Relaxed structures: I4/mmm MoSi2(001) on R-3c GaF3(11-20)

7 cells of MoSi2(001) on 2 of GaF3(11-20), with [210] along [2-201]; the film is strained by +4.1% and −1.4% in the plane and +0.0% along its normal. The learned potential PET-MAD placed the film on the substrate, for up to three pairs of terminations. DFT then relaxed up to 6 Å on each side of the interface, with the rest of the substrate held and the rest of the film rigid, and the same atoms of each slab alone.

The interface (96 F, 32 Ga, 21 Mo and 42 Si atoms), relaxed in r2SCAN+rVV10:
191
Lattice="0.7247 7.0631 0 -10.4101 0 0 0 0 44.8" pbc="T T F"
F -6.4 6.327 6.826
F -1.195 6.327 6.826
F -8.399 4.216 6.952
F -3.194 4.216 6.952
F -7.596 1.771 7.656
F -2.391 1.771 7.656
Ga -7.5 3.572 8.279
Ga -2.295 3.572 8.279
Ga -7.048 7.037 8.258
Ga -1.843 7.037 8.258
F -9.434 0.397 8.998
F -4.229 0.397 8.998
F -5.825 3.151 9.002
F -0.62 3.151 9.002
F -7.249 5.301 9.076
F -2.044 5.301 9.076
F -6.746 0.489 9.728
F -1.541 0.489 9.728
F -8.496 3.024 9.761
F -3.291 3.024 9.761
F -9.854 5.294 9.988
F -4.649 5.294 9.988
Ga -4.872 3.539 10.616
Ga 0.333 3.539 10.616
Ga -9.656 7.052 10.618
Ga -4.451 7.052 10.618
F -5.041 1.766 11.231
F 0.164 1.766 11.231
F -6.456 3.992 11.509
F -1.251 3.992 11.509
F -8.059 6.608 11.496
F -2.854 6.608 11.496
F -9.052 3.99 12.153
F -3.847 3.99 12.153
F -5.479 6.592 12.15
F -0.274 6.592 12.15
F -7.626 1.767 12.405
F -2.421 1.767 12.405
Ga -7.808 0 13.05
Ga -2.603 0 13.05
Ga -7.445 3.532 13.05
Ga -2.24 3.532 13.05
F -7.264 5.297 13.707
F -2.059 5.297 13.707
F -9.414 0.481 13.928
F -4.209 0.481 13.928
F -5.839 3.051 13.928
F -0.634 3.051 13.928
F -6.811 0.481 14.586
F -1.606 0.481 14.586
F -8.441 3.051 14.586
F -3.236 3.051 14.586
F -4.662 5.297 14.807
F 0.544 5.297 14.807
Ga -5.205 0 15.464
Ga 0 0 15.464
Ga -4.843 3.532 15.464
Ga 0.362 3.532 15.464
F -5.024 1.766 16.122
F 0.181 1.766 16.122
F -6.449 4.012 16.343
F -1.244 4.012 16.343
F -8.079 6.582 16.343
F -2.874 6.582 16.343
F -9.052 4.012 17
F -3.846 4.012 17
F -5.477 6.582 17
F -0.272 6.582 17
F -7.626 1.766 17.222
F -2.421 1.766 17.222
Ga -7.808 0 17.879
Ga -2.603 0 17.879
Ga -7.445 3.532 17.879
Ga -2.24 3.532 17.879
F -7.264 5.297 18.536
F -2.059 5.297 18.536
F -9.414 0.481 18.758
F -4.209 0.481 18.758
F -5.839 3.051 18.758
F -0.634 3.051 18.758
F -6.811 0.481 19.415
F -1.606 0.481 19.415
F -8.441 3.051 19.415
F -3.236 3.051 19.415
F -4.662 5.297 19.636
F 0.544 5.297 19.636
Ga -5.205 0 20.294
Ga 0 0 20.294
Ga -4.843 3.532 20.294
Ga 0.362 3.532 20.294
F -5.048 1.774 20.937
F 0.182 1.771 20.938
F -1.258 4.004 21.131
F -6.418 4.018 21.185
F -8.12 6.623 21.24
F -2.902 6.583 21.195
F -9 3.995 21.792
F -3.878 4.008 21.841
F -5.513 6.595 21.805
F -0.309 6.628 21.826
F -2.487 1.747 22.025
F -7.59 1.765 22.11
Ga -7.815 0.01 22.747
Ga -7.357 3.53 22.703
Ga -2.265 3.51 22.651
Ga -1.92 7.056 22.759
F -2.001 5.245 23.341
F -7.265 5.298 23.342
F -0.605 3.134 23.478
F -4.207 0.203 23.726
F -9.325 0.577 23.783
F -5.875 2.989 23.779
F -1.603 0.685 24.213
F -3.101 2.922 24.237
F -8.434 3.224 24.167
F -6.832 0.28 24.302
F 0.401 5.614 24.349
F -4.546 5.027 24.409
Ga 0.396 3.893 24.841
Ga -4.655 3.264 25.249
Ga -0.081 0.358 25.265
Ga -4.658 6.67 25.308
F -4.956 1.379 25.705
F -10.091 2.351 25.748
F -1.181 4.251 26.113
F -7.438 2.005 26.249
F -8.68 4.739 26.224
F -2.339 6.735 26.175
Si -5.241 5.942 27.64
Si -0.059 0.623 27.697
Si -4.321 3.233 27.654
Si -1.308 4.029 27.817
Si -2.284 6.875 27.814
Si -7.353 1.961 27.855
Si -8.614 4.94 27.902
Mo -5.187 0.97 29.036
Mo -2.142 1.919 28.964
Mo -6.418 4.017 29.02
Mo -7.567 6.957 29.03
Mo -9.527 2.894 29.07
Mo -3.316 4.983 29.104
Mo -0.255 5.901 29.126
Si -0.024 0.88 30.297
Si -7.353 1.949 30.323
Si -4.277 2.973 30.284
Si -1.216 3.908 30.349
Si -5.419 6.012 30.275
Si -2.362 6.982 30.344
Si -8.566 4.93 30.361
Si -5.231 0.934 31.615
Si -2.15 1.925 31.629
Si -9.48 2.919 31.621
Si -6.396 3.964 31.621
Si -3.332 4.962 31.648
Si -7.581 6.974 31.622
Si -0.254 5.962 31.653
Mo -0.023 0.922 32.92
Mo -7.355 1.931 32.92
Mo -4.277 2.94 32.92
Mo -1.199 3.949 32.92
Mo -8.531 4.958 32.92
Mo -5.453 5.967 32.92
Mo -2.376 6.976 32.92
Si -5.229 0.921 34.19
Si -2.151 1.931 34.19
Si -9.484 2.94 34.19
Si -6.406 3.949 34.19
Si -3.328 4.958 34.19
Si -0.25 5.967 34.19
Si -7.582 6.976 34.19
Si -0.023 0.92 35.486
Si -7.356 1.929 35.486
Si -4.278 2.938 35.486
Si -1.2 3.947 35.486
Si -8.532 4.956 35.486
Si -5.454 5.965 35.486
Si -2.376 6.974 35.486
Mo -5.229 0.919 36.744
Mo -2.151 1.928 36.744
Mo -9.484 2.937 36.744
Mo -6.406 3.946 36.744
Mo -3.328 4.955 36.744
Mo -0.25 5.964 36.744
Mo -7.582 6.973 36.744
Si -0.022 0.917 37.968
Si -7.354 1.927 37.968
Si -4.276 2.936 37.968
Si -1.198 3.945 37.968
Si -8.531 4.954 37.968
Si -5.453 5.963 37.968
Si -2.375 6.972 37.968

The slab of R-3c GaF3(11-20) alone (96 F and 32 Ga atoms), relaxed in r2SCAN+rVV10:
128
Lattice="0.7247 7.0631 0 -10.4101 0 0 0 0 33.6" pbc="T T F"
F -6.4 6.327 6.991
F -1.195 6.327 6.991
F -8.399 4.216 7.117
F -3.194 4.216 7.117
F -7.596 1.771 7.821
F -2.391 1.771 7.821
Ga -7.5 3.572 8.444
Ga -2.295 3.572 8.444
Ga -7.048 7.037 8.423
Ga -1.843 7.037 8.423
F -9.434 0.397 9.163
F -4.229 0.397 9.163
F -5.825 3.151 9.167
F -0.62 3.151 9.167
F -7.249 5.301 9.241
F -2.044 5.301 9.241
F -6.746 0.489 9.893
F -1.541 0.489 9.893
F -8.496 3.024 9.926
F -3.291 3.024 9.926
F -9.854 5.294 10.152
F -4.649 5.294 10.152
Ga -4.872 3.539 10.781
Ga 0.333 3.539 10.781
Ga -9.656 7.052 10.783
Ga -4.451 7.052 10.783
F -5.041 1.766 11.396
F 0.164 1.766 11.396
F -6.456 3.992 11.674
F -1.251 3.992 11.674
F -8.059 6.608 11.661
F -2.854 6.608 11.661
F -9.052 3.99 12.318
F -3.847 3.99 12.318
F -5.479 6.592 12.315
F -0.274 6.592 12.315
F -7.626 1.767 12.57
F -2.421 1.767 12.57
Ga -7.808 0 13.215
Ga -2.603 0 13.215
Ga -7.445 3.532 13.215
Ga -2.24 3.532 13.215
F -7.264 5.297 13.872
F -2.059 5.297 13.872
F -9.414 0.481 14.093
F -4.209 0.481 14.093
F -5.839 3.051 14.093
F -0.634 3.051 14.093
F -6.811 0.481 14.751
F -1.606 0.481 14.751
F -8.441 3.051 14.751
F -3.236 3.051 14.751
F -4.662 5.297 14.972
F 0.544 5.297 14.972
Ga -5.205 0 15.629
Ga 0 0 15.629
Ga -4.843 3.532 15.629
Ga 0.362 3.532 15.629
F -5.024 1.766 16.287
F 0.181 1.766 16.287
F -6.449 4.012 16.508
F -1.244 4.012 16.508
F -8.079 6.582 16.508
F -2.874 6.582 16.508
F -9.052 4.012 17.165
F -3.846 4.012 17.165
F -5.477 6.582 17.165
F -0.272 6.582 17.165
F -7.626 1.766 17.387
F -2.421 1.766 17.387
Ga -7.808 0 18.044
Ga -2.603 0 18.044
Ga -7.445 3.532 18.044
Ga -2.24 3.532 18.044
F -7.264 5.297 18.701
F -2.059 5.297 18.701
F -9.414 0.481 18.923
F -4.209 0.481 18.923
F -5.839 3.051 18.923
F -0.634 3.051 18.923
F -6.811 0.481 19.58
F -1.606 0.481 19.58
F -8.441 3.051 19.58
F -3.236 3.051 19.58
F -4.662 5.297 19.801
F 0.544 5.297 19.801
Ga -5.205 0 20.459
Ga 0 0 20.459
Ga -4.843 3.532 20.459
Ga 0.362 3.532 20.459
F -5.025 1.766 21.101
F 0.177 1.767 21.101
F -6.451 3.997 21.337
F -1.245 3.997 21.34
F -8.077 6.599 21.339
F -2.873 6.598 21.341
F -9.057 3.988 21.995
F -3.854 3.99 21.996
F -5.47 6.603 21.994
F -0.261 6.603 21.998
F -7.625 1.766 22.267
F -2.422 1.765 22.271
Ga -7.467 3.54 22.879
Ga -2.263 3.542 22.88
Ga -7.059 7.054 22.88
Ga -1.852 7.052 22.88
F -7.265 5.297 23.506
F -2.057 5.297 23.507
F -9.368 0.5 23.734
F -4.162 0.499 23.732
F -5.882 3.034 23.736
F -0.677 3.035 23.733
F -9.862 5.298 24.419
F -4.662 5.296 24.418
F -6.838 0.383 24.499
F -1.634 0.381 24.502
F -8.409 3.146 24.5
F -3.206 3.146 24.5
Ga -4.881 3.563 25.222
Ga 0.325 3.564 25.22
Ga -9.642 7.031 25.222
Ga -4.436 7.031 25.219
F -10.225 1.767 25.826
F -5.023 1.765 25.827
F -5.719 4.238 26.571
F -0.519 4.236 26.568
F -8.793 6.359 26.566
F -3.576 6.359 26.557

The strained slab of I4/mmm MoSi2(001) alone (21 Mo and 42 Si atoms), relaxed in r2SCAN+rVV10:
63
Lattice="0.7247 7.0631 0 -10.4101 0 0 0 0 24" pbc="T T F"
Si -0.014 0.929 6.955
Si -7.346 1.938 6.955
Si -4.268 2.947 6.955
Si -1.19 3.956 6.955
Si -8.523 4.965 6.955
Si -5.445 5.974 6.955
Si -2.367 6.983 6.955
Mo -5.219 0.929 8.126
Mo -2.141 1.938 8.126
Mo -9.473 2.947 8.126
Mo -6.396 3.956 8.126
Mo -3.318 4.965 8.126
Mo -0.24 5.974 8.126
Mo -7.572 6.983 8.126
Si -0.014 0.929 9.423
Si -7.346 1.938 9.423
Si -4.268 2.947 9.423
Si -1.19 3.956 9.423
Si -8.523 4.965 9.423
Si -5.445 5.974 9.423
Si -2.367 6.983 9.423
Si -5.219 0.929 10.711
Si -2.141 1.938 10.711
Si -9.473 2.947 10.711
Si -6.396 3.956 10.711
Si -3.318 4.965 10.711
Si -0.24 5.974 10.711
Si -7.572 6.983 10.711
Mo -0.013 0.929 12.003
Mo -7.346 1.938 12.003
Mo -4.268 2.947 12.003
Mo -1.19 3.956 12.003
Mo -8.522 4.965 12.003
Mo -5.444 5.974 12.003
Mo -2.366 6.983 12.003
Si -5.22 0.928 13.273
Si -2.142 1.937 13.273
Si -9.475 2.946 13.273
Si -6.397 3.955 13.273
Si -3.319 4.965 13.273
Si -0.241 5.973 13.273
Si -7.573 6.983 13.273
Si -0.014 0.927 14.569
Si -7.347 1.936 14.569
Si -4.269 2.945 14.569
Si -1.191 3.954 14.569
Si -8.523 4.963 14.569
Si -5.445 5.972 14.569
Si -2.367 6.981 14.569
Mo -5.22 0.926 15.827
Mo -2.142 1.935 15.827
Mo -9.475 2.944 15.827
Mo -6.397 3.953 15.827
Mo -3.319 4.962 15.827
Mo -0.241 5.971 15.827
Mo -7.573 6.98 15.827
Si -0.013 0.924 17.052
Si -7.345 1.933 17.052
Si -4.267 2.942 17.052
Si -1.189 3.951 17.052
Si -8.521 4.96 17.052
Si -5.444 5.969 17.052
Si -2.366 6.978 17.052
